Relaxed point defects in HfSe2S (P21/m)

Each is one defect in a periodic cell, named by the atoms that it adds and removes. Nearby atoms may have rearranged, and its site needn't be the most stable one. Unless it was free, the lattice is the bulk crystal's, which may come from another functional.

One interstitial S atom (Hf12S13Se24, charge -2), loosely relaxed in r2SCAN+rVV10:
49
Lattice="4.0303 0 9.2386 10.5045 0 -0.0275 0 11.0134 0" pbc="T T T"
Se 4.476 5.453 1.239
S 4.499 7.711 1.238
Se 7.213 2.725 1.539
Se 9.991 2.745 1.597
Se 1.923 2.829 1.586
Se 9.852 6.465 1.623
Se 1.917 10.089 1.602
Se 7.169 10.113 1.555
Se 10.026 10.161 1.563
Se 4.801 10.415 1.594
Se 4.771 2.7 1.68
Se 7.275 6.432 1.705
Se 1.831 6.451 1.678
Hf 5.916 8.286 3.122
Hf 11.244 0.951 3.219
Hf 6.021 4.622 3.168
Hf 11.159 4.653 3.198
Hf 11.162 8.257 3.216
Hf 6.042 0.967 3.31
S 8.627 0.945 4.147
S 8.614 4.583 4.142
S 8.624 8.314 4.142
S 3.343 0.954 4.195
S 3.29 4.605 4.217
S 3.303 8.288 4.199
S 5.982 2.807 5.045
S 11.225 2.777 5.02
S 5.913 6.461 4.965
S 11.197 6.453 5.044
S 5.965 10.112 5.018
S 11.23 10.134 5.021
Hf 8.602 2.775 5.937
Hf 8.605 6.451 5.886
Hf 8.617 10.118 5.926
Hf 3.319 2.8 5.979
Hf 3.325 6.446 5.965
Hf 3.34 10.113 5.965
Se 7.356 4.596 7.489
Se 7.369 8.255 7.477
Se 7.407 0.907 7.618
Se 12.661 0.908 7.62
Se 4.568 0.979 7.607
Se 9.819 0.978 7.591
Se 4.535 4.646 7.636
Se 9.784 4.637 7.558
Se 12.622 4.603 7.626
Se 4.536 8.306 7.64
Se 9.783 8.316 7.577
Se 12.63 8.265 7.599

One interstitial S atom (Hf12S13Se24), relaxed in r2SCAN+rVV10:
49
Lattice="4.0303 0 9.2386 10.5045 0 -0.0275 0 11.0134 0" pbc="T T T"
Se 1.407 9.449 0.651
Se 1.85 2.706 1.645
Se 7.128 2.711 1.589
Se 7.188 6.373 1.638
Se 4.79 6.452 1.637
Se 10.073 6.515 1.621
Se 7.121 10.023 1.572
Se 9.908 10.254 1.634
Se 4.733 2.773 1.673
Se 9.97 2.848 1.674
Se 1.952 6.281 1.679
Se 4.757 10.14 1.668
S 2.286 10.428 2.425
Hf 11.317 8.379 3.195
Hf 5.969 0.906 3.279
Hf 5.982 4.581 3.289
Hf 11.212 4.61 3.312
Hf 5.983 8.273 3.277
Hf 11.135 0.993 3.363
S 8.567 0.906 4.208
S 3.335 4.545 4.221
S 8.591 4.585 4.201
S 3.362 8.23 4.25
S 8.601 8.279 4.193
S 3.381 0.968 4.305
S 11.223 6.487 5.041
S 5.979 2.754 5.097
S 11.211 2.803 5.137
S 5.973 6.407 5.071
S 5.972 10.099 5.092
S 11.194 10.118 5.145
Hf 8.583 2.764 6.015
Hf 3.29 6.372 5.971
Hf 8.599 6.425 5.966
Hf 3.316 10.111 6.032
Hf 8.596 10.084 6.013
Hf 3.344 2.777 6.078
Se 4.562 8.175 7.479
Se 4.562 0.928 7.649
Se 9.804 0.929 7.64
Se 9.807 4.614 7.628
Se 9.812 8.25 7.637
Se 7.409 0.913 7.7
Se 12.667 0.928 7.715
Se 4.55 4.607 7.66
Se 7.412 4.591 7.69
Se 12.649 4.602 7.716
Se 7.417 8.216 7.661
Se 12.679 8.257 7.701

One interstitial S atom (Hf12S13Se24, charge +2), loosely relaxed in r2SCAN+rVV10:
49
Lattice="4.0303 0 9.2386 10.5045 0 -0.0275 0 11.0134 0" pbc="T T T"
Se 1.912 5.764 1.246
S 0.743 7.764 1.223
Se 9.969 5.815 1.337
Se 1.866 2.753 1.547
Se 7.13 2.78 1.53
Se 7.089 6.465 1.49
Se 7.131 10.132 1.52
Se 4.744 2.769 1.592
Se 9.994 2.766 1.59
Se 4.713 6.451 1.632
Se 4.738 10.116 1.592
Se 1.88 10.282 1.602
Se 9.986 10.256 1.666
Hf 5.966 0.946 3.223
Hf 5.963 4.604 3.222
Hf 5.963 8.312 3.214
Hf 11.207 1.001 3.336
Hf 11.218 4.514 3.412
Hf 11.199 8.538 3.581
S 3.319 4.575 4.15
S 3.263 8.296 4.119
S 8.604 8.293 4.129
S 3.327 0.949 4.155
S 8.572 0.948 4.173
S 8.585 4.602 4.162
S 5.957 2.772 5.022
S 5.96 6.46 4.987
S 11.204 6.463 5
S 5.957 10.125 5.017
S 11.202 2.757 5.138
S 11.2 10.34 5.196
Hf 3.321 6.436 5.913
Hf 3.347 2.751 5.966
Hf 8.549 2.766 5.98
Hf 8.56 6.453 5.951
Hf 8.536 10.134 5.992
Hf 3.337 10.154 5.968
Se 4.605 8.287 7.365
Se 4.549 4.608 7.499
Se 9.824 8.292 7.533
Se 4.556 0.941 7.612
Se 9.759 0.947 7.641
Se 7.38 4.597 7.587
Se 9.781 4.642 7.591
Se 12.65 4.593 7.567
Se 7.366 0.938 7.66
Se 12.667 0.945 7.659
Se 7.424 8.268 7.692
Se 12.729 8.266 7.665

One interstitial S atom (Hf12S13Se24, charge -1, atomic moments summing to 0.7 μB), relaxed in r2SCAN+rVV10:
49
Lattice="4.0303 0 9.2386 10.5045 0 -0.0275 0 11.0134 0" pbc="T T T"
Se 2.022 5.68 1.21
S 2.142 7.899 1.243
Se 7.073 10.183 1.53
Se 1.78 10.539 1.524
Se 4.711 2.731 1.58
Se 9.948 2.723 1.574
Se 7.117 2.782 1.575
Se 7.232 6.428 1.608
Se 4.682 10.052 1.626
Se 9.947 10.107 1.601
Se 1.841 2.784 1.699
Se 4.761 6.37 1.652
Se 9.899 6.392 1.688
Hf 5.905 0.932 3.245
Hf 5.964 4.611 3.233
Hf 5.957 8.251 3.216
Hf 11.236 8.319 3.154
Hf 11.104 0.975 3.32
Hf 11.134 4.62 3.252
S 8.547 8.288 4.131
S 3.293 0.94 4.185
S 8.52 0.936 4.158
S 3.312 4.601 4.19
S 8.543 4.581 4.168
S 3.339 8.285 4.196
S 5.92 2.758 5.044
S 5.944 6.439 5.042
S 11.221 6.484 4.997
S 5.928 10.111 5.031
S 11.182 10.117 5.031
S 11.159 2.804 5.078
Hf 8.559 6.446 5.911
Hf 8.554 10.103 5.93
Hf 3.299 2.776 5.965
Hf 8.551 2.759 5.96
Hf 3.3 6.447 5.962
Hf 3.305 10.111 5.969
Se 7.35 4.576 7.539
Se 7.333 8.263 7.485
Se 7.367 0.905 7.632
Se 9.766 0.939 7.599
Se 12.62 0.921 7.627
Se 4.515 0.963 7.607
Se 4.494 4.603 7.608
Se 9.743 4.634 7.621
Se 12.602 4.602 7.6
Se 4.475 8.302 7.647
Se 9.724 8.288 7.637
Se 12.586 8.267 7.567

One interstitial S atom (Hf12S13Se24, charge +1, atomic moments summing to 0.7 μB), loosely relaxed in r2SCAN+rVV10:
49
Lattice="4.0303 0 9.2386 10.5045 0 -0.0275 0 11.0134 0" pbc="T T T"
Se 1.523 9.642 0.574
Se 1.86 2.708 1.643
Se 7.129 2.71 1.581
Se 1.908 6.411 1.591
Se 7.159 6.378 1.604
Se 7.14 10.03 1.599
Se 9.938 10.087 1.56
Se 4.733 2.785 1.676
Se 9.968 2.821 1.675
Se 4.764 6.46 1.662
Se 10.026 6.501 1.673
Se 4.782 10.141 1.676
S 2.305 10.378 2.467
Hf 5.977 0.922 3.283
Hf 5.982 4.583 3.282
Hf 11.217 4.619 3.291
Hf 5.983 8.263 3.284
Hf 11.274 8.323 3.312
Hf 11.12 0.995 3.358
S 8.579 0.901 4.202
S 3.323 4.562 4.217
S 8.601 4.585 4.202
S 8.613 8.284 4.202
S 3.376 0.959 4.299
S 3.364 8.221 4.259
S 5.977 2.758 5.098
S 11.212 2.795 5.114
S 5.978 6.405 5.074
S 11.226 6.457 5.071
S 5.969 10.097 5.087
S 11.192 10.119 5.146
Hf 8.579 2.762 6.015
Hf 3.307 6.374 5.991
Hf 8.6 6.418 5.977
Hf 3.334 10.098 6.038
Hf 8.591 10.09 6.02
Hf 3.328 2.781 6.069
Se 4.563 0.914 7.64
Se 9.803 0.92 7.641
Se 9.801 4.589 7.626
Se 4.55 8.161 7.555
Se 7.407 8.232 7.616
Se 7.41 0.92 7.701
Se 12.672 0.924 7.717
Se 4.546 4.581 7.656
Se 7.406 4.604 7.672
Se 12.645 4.62 7.7
Se 9.8 8.243 7.66
Se 12.665 8.282 7.682

One interstitial S atom (Hf12S13Se24, charge +2), loosely relaxed in HSE06:
49
Lattice="4.0303 0 9.2386 10.5045 0 -0.0275 0 11.0134 0" pbc="T T T"
S 0.704 7.702 1.231
Se 1.895 5.754 1.267
Se 9.981 5.779 1.314
Se 7.101 6.446 1.544
Se 1.868 2.76 1.592
Se 4.758 2.785 1.603
Se 7.132 2.774 1.565
Se 10.005 2.772 1.608
Se 4.741 6.454 1.63
Se 4.758 10.132 1.61
Se 7.137 10.123 1.573
Se 1.88 10.249 1.67
Se 10.004 10.245 1.681
Hf 5.966 0.957 3.238
Hf 5.962 4.601 3.239
Hf 5.965 8.308 3.227
Hf 11.207 1.001 3.34
Hf 11.209 4.5 3.43
Hf 11.207 8.563 3.587
S 3.316 4.58 4.147
S 3.272 8.297 4.109
S 8.606 8.298 4.135
S 3.329 0.952 4.163
S 8.575 0.956 4.168
S 8.585 4.597 4.155
S 5.954 2.776 5.032
S 5.959 6.46 4.991
S 11.202 6.471 4.983
S 5.955 10.129 5.016
S 11.202 2.75 5.144
S 11.2 10.354 5.204
Hf 3.32 6.446 5.893
Hf 8.564 6.446 5.934
Hf 3.349 2.763 5.959
Hf 8.547 2.772 5.968
Hf 3.339 10.142 5.955
Hf 8.537 10.147 5.977
Se 4.587 8.28 7.372
Se 4.539 4.617 7.49
Se 12.652 4.619 7.533
Se 9.809 8.288 7.511
Se 4.547 0.932 7.591
Se 7.365 0.955 7.626
Se 9.745 0.951 7.628
Se 12.671 0.953 7.616
Se 7.382 4.611 7.564
Se 9.771 4.631 7.574
Se 7.423 8.278 7.636
Se 12.719 8.273 7.625

One interstitial S atom (Hf12S13Se24, charge +1, atomic moments summing to 0.7 μB), loosely relaxed in HSE06:
49
Lattice="4.0303 0 9.2386 10.5045 0 -0.0275 0 11.0134 0" pbc="T T T"
Se 1.452 9.934 0.457
Se 7.147 2.744 1.643
Se 7.158 6.437 1.649
Se 9.929 10.04 1.581
Se 7.122 10.094 1.622
Se 1.888 2.711 1.672
Se 10.003 2.745 1.672
Se 4.762 2.752 1.685
Se 4.775 6.429 1.682
Se 10.03 6.426 1.689
Se 1.908 6.501 1.664
Se 4.777 10.11 1.706
S 2.279 10.208 2.434
Hf 5.972 0.91 3.301
Hf 5.985 4.59 3.296
Hf 11.226 4.591 3.28
Hf 5.976 8.278 3.299
Hf 11.168 0.96 3.358
Hf 11.229 8.266 3.358
S 8.595 0.898 4.202
S 3.328 4.576 4.202
S 8.607 4.587 4.193
S 8.608 8.283 4.208
S 3.366 0.951 4.29
S 3.363 8.226 4.278
S 5.974 2.762 5.092
S 11.215 2.782 5.103
S 5.978 6.419 5.085
S 11.219 6.414 5.087
S 5.97 10.097 5.107
S 11.201 10.109 5.138
Hf 3.323 2.796 6.025
Hf 8.59 2.765 5.99
Hf 3.312 6.37 5.997
Hf 8.594 6.41 5.982
Hf 3.339 10.098 6.031
Hf 8.598 10.095 6.015
Se 4.555 0.949 7.605
Se 9.798 0.924 7.63
Se 4.535 4.579 7.646
Se 7.409 4.603 7.644
Se 9.79 4.576 7.623
Se 4.544 8.177 7.589
Se 9.789 8.233 7.641
Se 7.41 8.252 7.624
Se 7.418 0.942 7.653
Se 12.679 0.935 7.676
Se 12.647 4.607 7.677
Se 12.668 8.273 7.653

One interstitial S atom (Hf12S13Se24), relaxed in HSE06:
49
Lattice="4.0303 0 9.2386 10.5045 0 -0.0275 0 11.0134 0" pbc="T T T"
Se 1.385 9.437 0.685
Se 7.13 2.702 1.625
Se 4.804 6.459 1.65
Se 10.085 6.513 1.633
Se 7.119 10.019 1.598
Se 9.914 10.243 1.645
Se 1.848 2.716 1.688
Se 4.746 2.781 1.692
Se 9.984 2.855 1.689
Se 1.948 6.285 1.699
Se 7.188 6.368 1.673
Se 4.778 10.134 1.698
S 2.287 10.423 2.423
Hf 11.322 8.378 3.196
Hf 5.974 0.905 3.296
Hf 5.98 4.58 3.302
Hf 11.209 4.612 3.327
Hf 5.986 8.27 3.293
Hf 11.137 0.993 3.369
S 8.572 0.902 4.208
S 3.335 4.546 4.223
S 8.59 4.586 4.203
S 3.36 8.234 4.241
S 8.608 8.281 4.195
S 3.383 0.965 4.298
S 11.219 6.497 5.036
S 5.979 2.751 5.099
S 11.211 2.801 5.135
S 5.973 6.409 5.073
S 5.972 10.096 5.096
S 11.195 10.116 5.135
Hf 8.587 2.764 6.005
Hf 3.29 6.377 5.968
Hf 8.598 6.428 5.961
Hf 3.32 10.108 6.022
Hf 8.599 10.084 6.006
Hf 3.346 2.775 6.069
Se 4.546 8.178 7.483
Se 4.55 0.914 7.643
Se 9.793 0.928 7.621
Se 4.538 4.605 7.648
Se 9.795 4.611 7.609
Se 7.413 8.229 7.631
Se 9.797 8.246 7.619
Se 7.411 0.915 7.656
Se 12.668 0.931 7.679
Se 7.413 4.599 7.65
Se 12.651 4.602 7.679
Se 12.677 8.265 7.661

One interstitial S atom (Hf12S13Se24, charge -2), relaxed in HSE06:
49
Lattice="4.0303 0 9.2386 10.5045 0 -0.0275 0 11.0134 0" pbc="T T T"
Se 4.485 5.431 1.241
S 4.503 7.649 1.235
Se 7.182 2.709 1.545
Se 1.904 2.812 1.621
Se 10.015 2.767 1.614
Se 1.911 10.082 1.634
Se 7.162 10.114 1.565
Se 10.036 10.18 1.585
Se 4.81 10.396 1.615
Se 4.792 2.676 1.694
Se 1.819 6.465 1.716
Se 7.313 6.467 1.745
Se 9.847 6.474 1.691
Hf 6.026 4.638 3.142
Hf 5.909 8.273 3.099
Hf 11.246 0.948 3.24
Hf 11.156 4.672 3.221
Hf 11.144 8.255 3.231
Hf 6.046 0.955 3.326
S 8.631 0.946 4.144
S 8.622 4.582 4.15
S 3.343 0.952 4.194
S 3.287 4.611 4.212
S 3.293 8.29 4.199
S 8.622 8.327 4.152
S 5.985 2.814 5.036
S 11.225 2.778 5.023
S 5.912 6.464 4.958
S 5.968 10.091 5.016
S 11.229 10.14 5.028
S 11.189 6.458 5.06
Hf 8.604 2.774 5.926
Hf 3.322 6.45 5.945
Hf 8.604 6.458 5.877
Hf 3.338 10.109 5.95
Hf 8.615 10.124 5.922
Hf 3.322 2.803 5.956
Se 7.382 4.612 7.477
Se 9.769 4.628 7.546
Se 7.387 8.268 7.474
Se 7.413 0.923 7.593
Se 12.669 0.929 7.586
Se 4.551 0.966 7.576
Se 9.8 0.966 7.58
Se 4.521 4.639 7.611
Se 12.637 4.614 7.592
Se 4.522 8.294 7.61
Se 9.769 8.308 7.561
Se 12.641 8.277 7.572

One interstitial S atom (Hf12S13Se24, charge -1, atomic moments summing to 0.7 μB), relaxed in HSE06:
49
Lattice="4.0303 0 9.2386 10.5045 0 -0.0275 0 11.0134 0" pbc="T T T"
Se 2.033 5.662 1.23
S 2.125 7.865 1.237
Se 4.728 2.749 1.606
Se 9.972 2.737 1.584
Se 7.114 2.767 1.616
Se 7.231 6.427 1.646
Se 9.958 10.115 1.617
Se 7.068 10.171 1.568
Se 1.78 10.515 1.556
Se 1.841 2.77 1.734
Se 4.773 6.38 1.668
Se 9.884 6.392 1.718
Se 4.696 10.063 1.656
Hf 11.24 8.318 3.138
Hf 5.965 4.616 3.243
Hf 11.131 4.621 3.249
Hf 5.959 8.25 3.227
Hf 5.9 0.932 3.259
Hf 11.1 0.972 3.325
S 8.547 8.289 4.135
S 3.291 0.942 4.189
S 8.518 0.94 4.163
S 3.313 4.603 4.193
S 8.541 4.584 4.17
S 3.336 8.281 4.188
S 5.918 2.765 5.044
S 5.946 6.44 5.044
S 11.22 6.49 4.986
S 5.926 10.108 5.032
S 11.178 10.107 5.02
S 11.155 2.808 5.073
Hf 8.56 6.451 5.907
Hf 8.554 10.104 5.924
Hf 3.299 2.779 5.96
Hf 8.551 2.765 5.955
Hf 3.3 6.448 5.953
Hf 3.302 10.108 5.956
Se 7.361 4.596 7.53
Se 7.339 8.272 7.477
Se 12.591 8.278 7.538
Se 4.5 0.947 7.586
Se 7.369 0.916 7.599
Se 9.754 0.932 7.575
Se 12.62 0.93 7.589
Se 4.488 4.604 7.591
Se 9.739 4.63 7.589
Se 12.611 4.615 7.574
Se 4.465 8.29 7.621
Se 9.715 8.282 7.609

One interstitial Se atom (Hf12S12Se25, charge -2), loosely relaxed in r2SCAN+rVV10:
49
Lattice="4.0303 0 9.2386 10.5045 0 -0.0275 0 11.0134 0" pbc="T T T"
Se 4.416 5.251 1.198
Se 4.473 7.634 1.164
Se 7.188 2.759 1.537
Se 7.195 10.154 1.542
Se 10.002 2.737 1.597
Se 1.914 2.866 1.582
Se 9.846 6.469 1.623
Se 1.918 10.116 1.584
Se 10.017 10.167 1.586
Se 4.785 2.561 1.685
Se 1.815 6.483 1.671
Se 7.236 6.455 1.715
Se 4.802 10.332 1.665
Hf 11.25 0.959 3.224
Hf 5.974 4.615 3.157
Hf 11.152 4.663 3.204
Hf 5.971 8.3 3.166
Hf 11.16 8.276 3.215
Hf 6.072 0.945 3.338
S 8.615 4.59 4.129
S 8.621 8.333 4.136
S 3.348 0.951 4.209
S 8.643 0.956 4.153
S 3.299 4.617 4.214
S 3.313 8.302 4.202
S 5.984 2.806 5.044
S 11.235 2.79 5.021
S 5.911 6.455 4.966
S 11.202 6.467 5.037
S 5.982 10.112 5.049
S 11.236 10.144 5.024
Hf 8.611 2.793 5.934
Hf 8.608 6.46 5.874
Hf 8.62 10.131 5.938
Hf 3.327 2.808 5.979
Hf 3.331 6.463 5.969
Hf 3.339 10.107 5.982
Se 7.351 4.615 7.448
Se 7.348 8.265 7.438
Se 7.414 0.929 7.622
Se 12.663 0.923 7.62
Se 4.565 0.983 7.616
Se 9.82 0.991 7.603
Se 12.621 4.615 7.61
Se 4.535 4.658 7.647
Se 9.78 4.655 7.557
Se 4.551 8.306 7.65
Se 9.799 8.322 7.554
Se 12.622 8.271 7.603

One interstitial Se atom (Hf12S12Se25), loosely relaxed in r2SCAN+rVV10:
49
Lattice="4.0303 0 9.2386 10.5045 0 -0.0275 0 11.0134 0" pbc="T T T"
Se 1.633 5.697 1.076
Se 2.279 8.004 1.315
Se 1.802 10.588 1.435
Se 4.784 2.737 1.567
Se 10.059 2.735 1.582
Se 7.139 6.379 1.577
Se 7.116 10.159 1.553
Se 7.183 2.766 1.652
Se 4.757 6.45 1.663
Se 4.727 10.073 1.657
Se 10.01 10.096 1.689
Se 1.938 2.726 1.826
Se 9.991 6.386 1.755
Hf 5.958 0.926 3.272
Hf 5.967 4.596 3.261
Hf 11.189 4.568 3.338
Hf 5.982 8.269 3.252
Hf 11.259 8.33 3.35
Hf 11.17 0.949 3.357
S 8.606 8.26 4.145
S 3.337 0.906 4.215
S 8.573 0.933 4.192
S 3.311 4.624 4.182
S 8.572 4.577 4.203
S 3.371 8.312 4.268
S 5.949 2.756 5.06
S 11.188 2.771 5.132
S 5.971 6.437 5.053
S 11.253 6.452 5.076
S 5.981 10.109 5.065
S 11.239 10.137 5.118
Hf 3.313 2.754 5.962
Hf 8.579 2.751 6.001
Hf 3.331 6.45 6.001
Hf 8.596 6.434 5.955
Hf 3.355 10.123 6.045
Hf 8.596 10.103 5.958
Se 4.576 4.547 7.479
Se 7.357 8.277 7.476
Se 9.799 0.92 7.631
Se 4.557 0.981 7.628
Se 9.818 4.604 7.597
Se 12.617 8.282 7.613
Se 7.405 0.908 7.653
Se 12.665 0.947 7.687
Se 7.419 4.599 7.656
Se 12.698 4.607 7.702
Se 4.506 8.276 7.704
Se 9.743 8.269 7.682

One interstitial Se atom (Hf12S12Se25, charge +2), loosely relaxed in r2SCAN+rVV10:
49
Lattice="4.0303 0 9.2386 10.5045 0 -0.0275 0 11.0134 0" pbc="T T T"
Se 1.912 5.687 1.227
Se 0.737 7.834 1.166
Se 9.966 5.744 1.315
Se 7.128 2.778 1.515
Se 7.096 6.45 1.498
Se 7.145 10.122 1.548
Se 1.857 2.698 1.554
Se 9.99 2.724 1.603
Se 4.74 2.787 1.587
Se 4.72 6.449 1.621
Se 4.748 10.125 1.586
Se 1.899 10.307 1.64
Se 9.984 10.297 1.674
Hf 5.967 0.964 3.221
Hf 5.963 4.603 3.218
Hf 5.962 8.3 3.211
Hf 11.204 1.013 3.364
Hf 11.214 4.511 3.391
Hf 11.2 8.559 3.639
S 3.318 4.569 4.135
S 3.258 8.3 4.111
S 8.602 8.301 4.141
S 8.568 0.949 4.178
S 3.33 0.954 4.162
S 8.586 4.599 4.161
S 5.957 2.776 5.028
S 5.96 6.455 4.983
S 11.2 6.455 4.996
S 5.955 10.13 5.005
S 11.201 2.773 5.145
S 11.197 10.363 5.232
Hf 3.312 6.427 5.89
Hf 8.563 6.448 5.949
Hf 3.344 2.761 5.967
Hf 8.551 2.766 5.981
Hf 8.533 10.145 6.004
Hf 3.335 10.159 5.967
Se 4.614 8.281 7.312
Se 4.545 4.622 7.493
Se 9.828 8.296 7.533
Se 4.558 0.946 7.612
Se 7.376 4.589 7.576
Se 9.777 4.645 7.598
Se 12.646 4.596 7.558
Se 7.364 0.941 7.672
Se 12.67 0.947 7.663
Se 9.756 0.962 7.658
Se 7.426 8.265 7.687
Se 12.744 8.254 7.663

One interstitial Se atom (Hf12S12Se25, charge -1, atomic moments summing to 0.7 μB), relaxed in r2SCAN+rVV10:
49
Lattice="4.0303 0 9.2386 10.5045 0 -0.0275 0 11.0134 0" pbc="T T T"
Se 1.957 5.486 1.119
Se 2.225 7.835 1.224
Se 7.087 10.189 1.547
Se 9.966 2.747 1.563
Se 4.718 2.765 1.571
Se 7.121 2.773 1.59
Se 4.783 6.425 1.646
Se 7.236 6.427 1.613
Se 4.691 10.052 1.615
Se 9.934 10.127 1.594
Se 1.787 10.483 1.576
Se 1.85 2.671 1.743
Se 9.925 6.41 1.705
Hf 5.899 0.942 3.244
Hf 5.966 4.626 3.23
Hf 11.155 4.611 3.238
Hf 5.967 8.264 3.22
Hf 11.188 8.338 3.193
Hf 11.083 0.963 3.339
S 8.557 8.296 4.128
S 3.291 0.934 4.193
S 8.51 0.944 4.162
S 3.303 4.62 4.17
S 8.546 4.585 4.16
S 3.336 8.307 4.212
S 5.913 2.771 5.035
S 5.943 6.448 5.037
S 11.219 6.48 5.001
S 5.928 10.125 5.034
S 11.155 2.8 5.079
S 11.172 10.123 5.062
Hf 8.568 6.449 5.901
Hf 8.559 10.116 5.937
Hf 3.288 2.785 5.952
Hf 8.552 2.77 5.957
Hf 3.292 6.46 5.956
Hf 3.308 10.116 5.987
Se 7.323 8.273 7.442
Se 7.347 4.593 7.511
Se 7.37 0.915 7.643
Se 12.624 0.936 7.641
Se 4.518 0.977 7.6
Se 9.769 0.951 7.598
Se 4.491 4.6 7.565
Se 9.74 4.64 7.624
Se 12.601 4.616 7.6
Se 12.573 8.272 7.564
Se 4.462 8.301 7.668
Se 9.708 8.289 7.656

One interstitial Se atom (Hf12S12Se25, charge +1, atomic moments summing to 0.7 μB), loosely relaxed in r2SCAN+rVV10:
49
Lattice="4.0303 0 9.2386 10.5045 0 -0.0275 0 11.0134 0" pbc="T T T"
Se 1.621 5.761 0.987
Se 2.36 7.99 1.406
Se 1.791 10.568 1.361
Se 7.137 6.421 1.537
Se 7.124 10.158 1.536
Se 4.794 2.728 1.57
Se 10.049 2.745 1.584
Se 7.192 2.777 1.64
Se 4.774 6.37 1.651
Se 4.741 10.09 1.651
Se 10.014 10.058 1.714
Se 1.946 2.746 1.771
Se 10.001 6.417 1.786
Hf 5.988 8.268 3.247
Hf 5.971 0.928 3.269
Hf 11.178 0.953 3.337
Hf 11.191 4.55 3.339
Hf 5.984 4.58 3.27
Hf 11.229 8.336 3.452
S 3.325 0.905 4.2
S 8.582 0.93 4.191
S 3.302 4.624 4.174
S 8.577 4.582 4.2
S 8.602 8.26 4.162
S 3.365 8.311 4.255
S 5.969 6.439 5.048
S 5.946 2.752 5.061
S 11.183 2.766 5.122
S 11.246 6.429 5.093
S 5.976 10.104 5.058
S 11.232 10.172 5.137
Hf 3.305 2.747 5.956
Hf 8.573 2.749 6.001
Hf 3.331 6.439 6.007
Hf 8.584 6.425 5.973
Hf 3.356 10.134 6.046
Hf 8.585 10.114 5.977
Se 4.568 4.537 7.483
Se 7.355 8.28 7.509
Se 9.788 0.924 7.644
Se 4.55 0.975 7.623
Se 9.807 4.592 7.611
Se 12.621 8.289 7.614
Se 7.393 0.921 7.656
Se 12.659 0.951 7.682
Se 7.408 4.598 7.655
Se 12.688 4.61 7.691
Se 4.517 8.277 7.702
Se 9.749 8.262 7.678

One interstitial Se atom (Hf12S12Se25, charge +2), relaxed in HSE06:
49
Lattice="4.0303 0 9.2386 10.5045 0 -0.0275 0 11.0134 0" pbc="T T T"
Se 1.898 5.688 1.236
Se 0.719 7.798 1.179
Se 9.979 5.716 1.282
Se 7.106 6.431 1.541
Se 1.86 2.718 1.586
Se 10.004 2.732 1.617
Se 4.757 2.783 1.604
Se 7.132 2.764 1.564
Se 4.745 6.445 1.622
Se 4.758 10.142 1.61
Se 7.142 10.127 1.576
Se 1.889 10.285 1.678
Se 9.998 10.276 1.688
Hf 5.966 0.958 3.239
Hf 5.961 4.6 3.228
Hf 5.964 8.304 3.216
Hf 11.205 1.016 3.356
Hf 11.205 4.499 3.395
Hf 11.205 8.577 3.64
S 3.312 4.569 4.139
S 3.264 8.298 4.117
S 8.603 8.303 4.142
S 3.329 0.958 4.168
S 8.572 0.952 4.181
S 8.586 4.598 4.161
S 5.954 2.78 5.031
S 5.958 6.457 4.984
S 11.199 6.458 4.982
S 5.954 10.126 5.013
S 11.2 2.767 5.148
S 11.2 10.378 5.231
Hf 3.312 6.432 5.886
Hf 8.566 6.451 5.939
Hf 3.346 2.764 5.968
Hf 8.549 2.771 5.976
Hf 8.536 10.146 5.991
Hf 3.339 10.158 5.96
Se 4.599 8.278 7.324
Se 4.536 4.627 7.494
Se 12.65 4.614 7.534
Se 9.811 8.295 7.513
Se 4.549 0.937 7.601
Se 7.363 0.948 7.634
Se 9.742 0.955 7.636
Se 12.673 0.954 7.63
Se 7.377 4.611 7.558
Se 9.764 4.64 7.577
Se 7.427 8.274 7.646
Se 12.738 8.27 7.626

One interstitial Se atom (Hf12S12Se25, charge +1, atomic moments summing to 0.7 μB), relaxed in HSE06:
49
Lattice="4.0303 0 9.2386 10.5045 0 -0.0275 0 11.0134 0" pbc="T T T"
Se 1.636 5.753 1.01
Se 2.342 7.996 1.415
Se 1.8 10.57 1.378
Se 4.801 2.742 1.604
Se 10.058 2.756 1.604
Se 7.135 6.408 1.567
Se 7.119 10.144 1.569
Se 7.186 2.754 1.667
Se 4.783 6.374 1.673
Se 4.751 10.096 1.673
Se 10.028 10.067 1.73
Se 1.937 2.747 1.789
Se 10.027 6.41 1.793
Hf 5.969 0.925 3.279
Hf 11.175 0.96 3.338
Hf 11.194 4.546 3.343
Hf 5.986 4.577 3.276
Hf 5.987 8.267 3.251
Hf 11.23 8.347 3.454
S 3.322 0.905 4.201
S 8.58 0.93 4.192
S 3.303 4.623 4.183
S 8.581 4.584 4.198
S 3.36 8.308 4.248
S 8.606 8.258 4.164
S 5.971 6.44 5.046
S 5.946 2.754 5.064
S 11.182 2.766 5.121
S 11.246 6.432 5.083
S 5.974 10.096 5.058
S 11.228 10.18 5.131
Hf 3.306 2.75 5.955
Hf 8.573 2.753 5.993
Hf 3.333 6.437 6.001
Hf 8.585 6.424 5.967
Hf 3.353 10.134 6.035
Hf 8.584 10.113 5.971
Se 4.555 4.545 7.495
Se 7.361 8.278 7.507
Se 7.393 0.925 7.625
Se 9.775 0.918 7.624
Se 4.539 0.963 7.614
Se 12.659 0.955 7.647
Se 7.41 4.609 7.627
Se 9.794 4.589 7.591
Se 12.629 8.294 7.583
Se 12.685 4.62 7.653
Se 4.511 8.266 7.68
Se 9.741 8.256 7.651
